Relaxed surfaces of Sc27As24Te6K (P31m)

Miller indices refer to the conventional cell with roughly a = 6.7 Å, c = 34.1 Å. A slab's termination, or an adsorbate's site, needn't be the most stable one. Unless it was free, the lattice is the bulk crystal's, which may come from another functional.

A (0001) slab (48 As, 2 K, 54 Sc and 12 Te atoms), relaxed in r2SCAN+rVV10 with the first 102 atoms held:
116
Lattice="6.7086 0 0 0 11.6197 0 0 0 49.6652" pbc="T T F"
Sc 4.482 0 12.221
Sc 1.113 1.928 12.221
Sc 4.468 3.882 12.221
Sc 1.128 5.81 12.221
Sc 4.468 7.738 12.221
Sc 1.113 9.692 12.221
As 0 0 13.806
As 3.354 1.937 13.802
As 0 3.873 13.802
As 3.354 5.81 13.806
As 0 7.746 13.802
As 3.354 9.683 13.802
Sc 2.239 0 15.381
Sc 5.589 1.939 15.381
Sc 2.235 3.871 15.381
Sc 5.593 5.81 15.381
Sc 2.235 7.749 15.381
Sc 5.589 9.681 15.381
As 4.473 0 16.957
As 1.118 1.936 16.957
As 4.472 3.874 16.957
As 1.119 5.81 16.957
As 4.472 7.746 16.957
As 1.118 9.684 16.957
Sc 0 0 18.532
Sc 3.354 1.937 18.532
Sc 0 3.873 18.532
Sc 3.354 5.81 18.532
Sc 0 7.746 18.532
Sc 3.354 9.683 18.532
As 2.236 0 20.103
As 5.59 1.937 20.103
As 2.236 3.873 20.103
As 5.591 5.81 20.103
As 2.236 7.747 20.103
As 5.59 9.683 20.103
Sc 4.472 0 21.676
Sc 1.118 1.937 21.676
Sc 4.472 3.873 21.676
Sc 1.118 5.81 21.676
Sc 4.472 7.746 21.676
Sc 1.118 9.683 21.676
As 0 0 23.247
As 3.354 1.937 23.247
As 0 3.873 23.247
As 3.354 5.81 23.247
As 0 7.746 23.247
As 3.354 9.683 23.247
Sc 2.236 0 24.818
Sc 5.591 1.937 24.818
Sc 2.236 3.873 24.818
Sc 5.591 5.81 24.818
Sc 2.236 7.747 24.818
Sc 5.591 9.683 24.818
As 4.472 0 26.39
As 1.118 1.937 26.39
As 4.472 3.873 26.39
As 1.118 5.81 26.39
As 4.472 7.746 26.39
As 1.118 9.683 26.39
Sc 0 0 27.961
Sc 3.354 1.937 27.961
Sc 0 3.873 27.961
Sc 3.354 5.81 27.961
Sc 0 7.746 27.961
Sc 3.354 9.683 27.961
As 2.236 0 29.534
As 5.59 1.937 29.534
As 2.236 3.873 29.534
As 5.591 5.81 29.534
As 2.236 7.747 29.534
As 5.59 9.683 29.534
Sc 4.473 0 31.105
Sc 1.118 1.936 31.105
Sc 4.472 3.873 31.105
Sc 1.118 5.81 31.105
Sc 4.472 7.746 31.105
Sc 1.118 9.683 31.105
As 0 0 32.68
As 3.354 1.937 32.68
As 0 3.873 32.68
As 3.354 5.81 32.68
As 0 7.746 32.68
As 3.354 9.683 32.68
Sc 2.237 0 34.255
Sc 5.59 1.937 34.255
Sc 2.236 3.872 34.255
Sc 5.591 5.81 34.255
Sc 2.236 7.747 34.255
Sc 5.59 9.682 34.255
As 4.477 0 35.834
As 1.116 1.933 35.834
As 4.47 3.877 35.834
As 1.122 5.81 35.834
As 4.47 7.743 35.834
As 1.116 9.687 35.834
Sc 0 0 37.43
Sc 3.354 1.937 37.408
Sc 0 3.873 37.408
Sc 3.354 5.81 37.43
Sc 0 7.746 37.408
Sc 3.354 9.683 37.408
K 0.009 0 8.03
Te 2.293 0 10.42
Te 5.576 1.993 10.421
Te 2.227 3.886 10.4
Te 5.587 5.81 10.401
Te 2.227 7.734 10.4
Te 5.576 9.627 10.421
Te 2.245 0 39.234
Te 5.585 1.928 39.235
Te 2.216 3.824 39.219
Te 5.632 5.81 39.22
Te 2.216 7.796 39.219
Te 5.585 9.692 39.235
K 3.348 5.81 41.644

A (2-1-17) slab (96 As, 4 K, 108 Sc and 24 Te atoms), relaxed in r2SCAN+rVV10 with the first 116 atoms held:
232
Lattice="11.6197 0 0 5.8099 41.4064 0 0 0 24.533" pbc="T T F"
K 5.81 12.155 10.543
As 1.937 0.768 10.848
As 5.81 0.769 10.849
As 9.683 0.768 10.848
Sc 3.872 2.701 10.821
Sc 7.747 2.701 10.821
Sc 11.62 2.7 10.822
As 1.933 4.636 10.793
As 5.81 4.632 10.799
As 9.687 4.636 10.793
Sc 3.873 6.565 10.767
Sc 7.746 6.565 10.767
Sc 11.62 6.583 10.779
Te 1.962 8.705 10.865
Te 5.81 8.68 10.901
Te 9.658 8.705 10.865
Sc 5.81 36.386 10.935
Sc 9.683 36.386 10.935
Sc 13.556 36.386 10.935
As 7.747 38.316 10.906
As 11.62 38.315 10.906
As 15.493 38.316 10.906
Sc 5.81 40.244 10.877
Sc 9.683 40.244 10.876
Sc 13.556 40.244 10.876
As 7.746 30.601 11.025
As 11.62 30.601 11.025
As 15.493 30.601 11.025
Sc 5.81 32.53 10.995
Sc 9.683 32.53 10.995
Sc 13.556 32.53 10.995
As 7.746 34.458 10.966
As 11.62 34.458 10.966
As 15.493 34.458 10.966
Te 11.62 14.937 11.142
Te 3.844 14.966 11.1
Te 7.776 14.966 11.1
As 3.874 22.884 11.142
As 7.746 22.884 11.142
As 11.62 22.884 11.143
Sc 5.81 24.815 11.114
Sc 9.683 24.815 11.114
Sc 13.556 24.815 11.114
As 3.873 26.744 11.084
As 7.747 26.744 11.084
As 11.62 26.743 11.084
Sc 5.81 28.673 11.055
Sc 9.683 28.673 11.055
Sc 13.556 28.673 11.055
Sc 5.81 17.075 11.227
Sc 9.692 17.084 11.215
Sc 13.548 17.084 11.215
As 3.873 19.017 11.195
As 7.746 19.017 11.195
As 11.62 19.021 11.197
Sc 5.81 20.951 11.172
Sc 9.681 20.953 11.169
Sc 13.558 20.953 11.169
K 11.62 10.253 13.306
Sc 1.937 4.663 13.53
Sc 5.81 4.681 13.542
Sc 9.683 4.663 13.53
Sc 1.937 0.798 13.584
Sc 5.81 0.798 13.585
Sc 9.682 0.798 13.584
As 3.877 2.734 13.556
As 7.743 2.734 13.556
As 11.62 2.73 13.562
Te 3.848 6.803 13.628
Te 7.772 6.803 13.628
Sc 7.746 38.342 13.639
Sc 11.62 38.342 13.64
Sc 15.493 38.342 13.639
As 5.81 40.273 13.612
As 9.683 40.273 13.611
As 13.556 40.273 13.611
Te 11.62 6.778 13.664
As 5.81 32.556 13.728
As 9.683 32.556 13.728
As 13.556 32.556 13.728
Sc 7.746 34.484 13.698
Sc 11.62 34.484 13.698
Sc 15.493 34.484 13.698
As 5.81 36.413 13.669
As 9.683 36.413 13.669
As 13.556 36.413 13.669
As 5.81 24.841 13.847
As 9.683 24.841 13.847
As 13.556 24.841 13.847
Sc 3.873 26.771 13.818
Sc 7.746 26.771 13.818
Sc 11.62 26.771 13.818
As 5.81 28.699 13.788
As 9.683 28.699 13.788
As 13.556 28.699 13.788
Sc 7.747 30.627 13.758
Sc 11.62 30.627 13.758
Sc 15.493 30.627 13.758
Te 5.81 13.035 13.905
Te 1.966 13.064 13.863
Te 9.654 13.064 13.863
Sc 11.62 19.049 13.934
Sc 3.871 19.051 13.931
Sc 7.749 19.051 13.931
As 5.81 20.981 13.906
As 9.684 20.982 13.905
As 13.556 20.982 13.905
Sc 3.873 22.913 13.877
Sc 7.746 22.913 13.877
Sc 11.62 22.913 13.877
Sc 3.882 15.182 13.978
Sc 7.738 15.182 13.978
Sc 11.62 15.173 13.99
As 5.81 17.119 13.96
As 9.683 17.115 13.958
As 13.556 17.115 13.958
Te 11.62 10.307 7.223
Te 3.955 10.381 7.376
Te 7.665 10.381 7.376
K 11.62 13.828 7.89
As 3.871 2.6 8.014
As 7.748 2.6 8.014
As 11.62 2.6 8.013
As 3.868 6.414 7.971
As 7.752 6.414 7.971
As 11.62 6.434 7.987
Sc 1.953 8.379 8.042
Sc 9.666 8.379 8.042
Sc 5.81 8.329 8.064
As 5.81 36.336 8.128
As 9.683 36.336 8.128
As 13.556 36.336 8.128
As 5.81 40.175 8.071
As 9.683 40.175 8.07
As 13.556 40.175 8.07
Sc 1.937 0.706 8.213
Sc 5.81 0.707 8.213
Sc 9.683 0.706 8.213
Sc 1.93 4.541 8.16
Sc 5.81 4.534 8.162
Sc 9.689 4.541 8.16
Te 5.81 17.101 8.249
Te 9.686 17.1 8.213
Te 13.554 17.1 8.213
As 5.81 28.661 8.245
As 9.683 28.661 8.245
As 13.556 28.661 8.245
As 5.81 32.495 8.187
As 9.683 32.495 8.187
As 13.556 32.495 8.187
As 5.81 24.843 8.303
As 9.683 24.842 8.303
As 13.556 24.842 8.303
Sc 7.746 34.423 8.33
Sc 11.62 34.423 8.33
Sc 15.493 34.423 8.33
Sc 7.747 38.27 8.271
Sc 11.62 38.27 8.271
Sc 15.493 38.27 8.271
As 5.81 21.055 8.362
As 9.681 21.053 8.363
As 13.558 21.053 8.363
Sc 3.873 26.748 8.449
Sc 7.747 26.748 8.449
Sc 11.62 26.748 8.449
Sc 7.746 30.579 8.39
Sc 11.62 30.58 8.39
Sc 15.493 30.579 8.39
Sc 3.879 19.164 8.539
Sc 7.74 19.164 8.539
Sc 11.62 19.174 8.541
Sc 3.874 22.939 8.507
Sc 7.746 22.939 8.507
Sc 11.62 22.94 8.508
K 5.81 9.499 15.192
Sc 3.872 2.58 16.214
Sc 7.748 2.58 16.214
Sc 11.62 2.577 16.218
Sc 5.81 40.214 16.247
Sc 9.684 40.214 16.247
Sc 13.556 40.214 16.247
Sc 5.81 36.407 16.305
Sc 9.683 36.407 16.305
Sc 13.556 36.407 16.305
As 1.937 0.689 16.389
As 5.81 0.692 16.389
As 9.682 0.689 16.389
Sc 5.81 28.736 16.423
Sc 9.683 28.736 16.423
Sc 13.556 28.736 16.423
Sc 5.81 32.577 16.364
Sc 9.683 32.577 16.364
Sc 13.556 32.577 16.364
Te 1.935 4.641 16.506
Te 5.81 4.649 16.508
Te 9.684 4.641 16.506
Sc 5.81 21.051 16.541
Sc 9.683 21.052 16.54
Sc 13.556 21.052 16.54
Sc 5.81 24.891 16.483
Sc 9.683 24.891 16.483
Sc 13.556 24.891 16.483
As 7.746 34.495 16.508
As 11.62 34.495 16.508
As 15.493 34.495 16.508
As 7.747 38.312 16.45
As 11.62 38.312 16.45
As 15.493 38.312 16.45
Sc 5.81 17.231 16.595
Sc 9.686 17.225 16.593
Sc 13.553 17.225 16.593
As 3.873 26.822 16.625
As 7.746 26.822 16.625
As 11.62 26.823 16.625
As 7.746 30.662 16.567
As 11.62 30.662 16.567
As 15.493 30.662 16.567
Sc 1.941 13.408 16.705
Sc 5.81 13.433 16.738
Sc 9.679 13.408 16.705
As 3.872 19.161 16.737
As 7.748 19.161 16.737
As 11.62 19.161 16.738
As 3.873 22.986 16.682
As 7.746 22.986 16.682
As 11.62 22.987 16.683
As 11.62 15.346 16.784
As 3.872 15.361 16.767
As 7.748 15.361 16.767
Te 11.62 11.394 17.273
Te 3.88 11.491 17.559
Te 7.74 11.491 17.559
